Relaxed point defects in Sc6Ti4Hf6C11 (R-3m)

Each is one defect in a periodic cell, named by the atoms that it adds and removes. Nearby atoms may have rearranged, and its site needn't be the most stable one. Unless it was free, the lattice is the bulk crystal's, which may come from another functional.

O in place of one C atom (C32Hf18OSc18Ti12), relaxed in r2SCAN:
81
Lattice="9.7177 5.6105 0 0 -11.221 0 6.4784 3.7403 -10.6484" pbc="T T T"
Sc 9.722 -3.656 -9.293
Sc 8.172 -0.976 -9.292
Sc 11.268 -0.974 -9.292
Sc 14.64 -0.968 -9.272
Sc 6.482 1.941 -9.272
Sc 12.958 1.955 -9.292
Sc 8.041 4.642 -9.274
Sc 11.413 4.637 -9.293
Sc 14.508 4.634 -9.292
Ti 6.483 -3.74 -9.006
Ti 9.72 1.874 -9.006
Ti 12.961 7.483 -9.007
C 6.482 -5.581 -8.035
C 4.909 -2.832 -8.013
C 8.055 -2.831 -8.012
C 11.388 -2.83 -8.013
C 9.72 0.057 -8.013
C 8.125 2.793 -8.035
C 11.294 2.781 -8.012
C 12.961 5.667 -8.013
C 14.556 8.404 -8.034
Hf 4.876 -4.668 -6.597
Hf 8.089 -4.668 -6.597
Hf 6.482 -1.89 -6.597
Ti 9.72 -1.87 -6.605
Hf 12.961 -1.883 -6.598
Hf 4.85 0.945 -6.598
Hf 8.113 0.946 -6.597
Hf 11.322 0.948 -6.597
Ti 6.481 3.742 -6.617
Hf 9.719 3.729 -6.597
Ti 12.958 3.742 -6.605
Hf 11.358 6.558 -6.596
C 4.862 -6.544 -5.32
C 3.242 -3.738 -5.323
C 6.483 -3.742 -5.323
C 9.721 -3.738 -5.326
C 4.862 -0.933 -5.323
C 8.101 -0.933 -5.323
C 11.34 -0.933 -5.323
C 3.242 1.872 -5.323
C 6.482 1.872 -5.32
C 9.719 1.875 -5.323
C 8.101 4.677 -5.323
C 11.341 4.677 -5.326
Hf 4.844 2.797 -4.05
Ti 3.244 -5.609 -4.041
Hf 6.483 -5.595 -4.049
Hf 4.88 -2.814 -4.049
Hf 8.089 -2.813 -4.048
Hf 11.352 -2.812 -4.049
Hf 3.241 0.016 -4.049
Ti 6.482 0.003 -4.041
Hf 9.72 0.023 -4.049
Hf 8.113 2.802 -4.049
Hf 11.326 2.801 -4.048
Ti 9.721 5.612 -4.029
C 3.242 -7.534 -2.633
C 8.077 -4.66 -2.611
C 4.909 -4.647 -2.634
C 6.482 -1.923 -2.633
C 1.647 0.951 -2.612
C 4.814 0.964 -2.633
C 8.147 0.964 -2.634
C 11.293 0.965 -2.633
C 9.721 3.714 -2.611
Ti 6.482 -3.74 -1.64
Ti 3.241 1.871 -1.64
Ti 9.719 1.873 -1.64
Sc 1.694 -6.501 -1.354
Sc 4.789 -6.504 -1.353
Sc 3.244 -3.822 -1.354
Sc 9.721 -3.808 -1.374
Sc 1.563 -0.899 -1.374
Sc 4.935 -0.893 -1.354
Sc 8.03 -0.891 -1.354
Sc 6.48 1.789 -1.353
Sc 8.161 4.712 -1.372
C 3.242 -5.609 0.001
O 0.003 0.002 0.001
C 6.481 0.002 0.001
